Relaxed point defects in ZnBeSe2 (I-42d)

Each is one defect in a periodic cell, named by the atoms that it adds and removes. Nearby atoms may have rearranged, and its site needn't be the most stable one. Unless it was free, the lattice is the bulk crystal's, which may come from another functional.

One interstitial Ag atom (AgBe16Se32Zn16, net moment 1 μB), relaxed in r2SCAN with the lattice free:
65
Lattice="-10.9359 0.0227 -0.0141 0.0226 -10.9406 0.0238 -16.424 16.4216 10.6979" pbc="T T T"
Se -1.793 -1.193 1.146
Se -9.311 -4.204 1.209
Se -12.467 -6.826 1.329
Se -6.999 -6.848 1.333
Se -3.928 -4.112 1.336
Se -7.006 -1.357 1.343
Se -9.416 1.383 1.309
Se -3.996 1.426 1.312
Ag -10.63 -2.081 2.032
Be -13.75 0.079 2.636
Be -13.672 -5.477 2.664
Be -8.146 -5.495 2.693
Zn -5.446 -2.728 2.67
Be -8.169 0.068 2.684
Zn -10.961 2.732 2.651
Zn -5.489 2.774 2.664
Zn -9.987 -3.805 3.745
Se -6.751 -4.302 4.027
Se -15.043 -1.165 4.006
Se -12.33 1.206 3.989
Se -6.804 1.237 4.017
Se -9.588 4.243 4.028
Se -15.044 4.277 3.998
Se -12.37 -4.334 4.088
Se -9.477 -1.035 4.109
Be -16.414 0.017 5.345
Zn -13.704 2.722 5.33
Be -16.377 5.474 5.347
Zn -8.22 8.146 5.34
Zn -13.666 -2.691 5.356
Be -10.953 0.053 5.364
Zn -19.128 2.742 5.365
Be -11.023 5.406 5.426
Se -20.688 1.413 6.699
Se -15.221 1.369 6.7
Se -17.601 4.125 6.697
Se -12.196 4.057 6.725
Se -20.716 6.824 6.749
Se -15.217 6.861 6.677
Se -17.634 9.584 6.652
Se -12.144 9.587 6.675
Be -21.903 2.748 8.02
Be -16.414 2.745 8.034
Zn -13.705 5.486 8.032
Be -21.906 8.235 8.034
Be -16.429 8.232 7.989
Zn -13.7 10.942 8.01
Zn -19.172 10.958 7.99
Zn -19.147 5.464 8.06
Se -20.573 3.941 9.339
Se -17.798 7.066 9.327
Se -15.063 9.399 9.34
Se -23.255 12.488 9.334
Se -17.815 12.497 9.343
Se -15.053 3.943 9.384
Se -23.274 7.036 9.359
Se -20.532 9.436 9.351
Zn -16.466 10.924 10.65
Be -19.233 13.686 10.641
Zn -21.897 5.501 10.698
Zn -16.452 5.527 10.665
Be -24.641 8.23 10.687
Be -19.17 8.235 10.689
Zn -21.899 10.962 10.699
Be -24.591 13.705 10.655
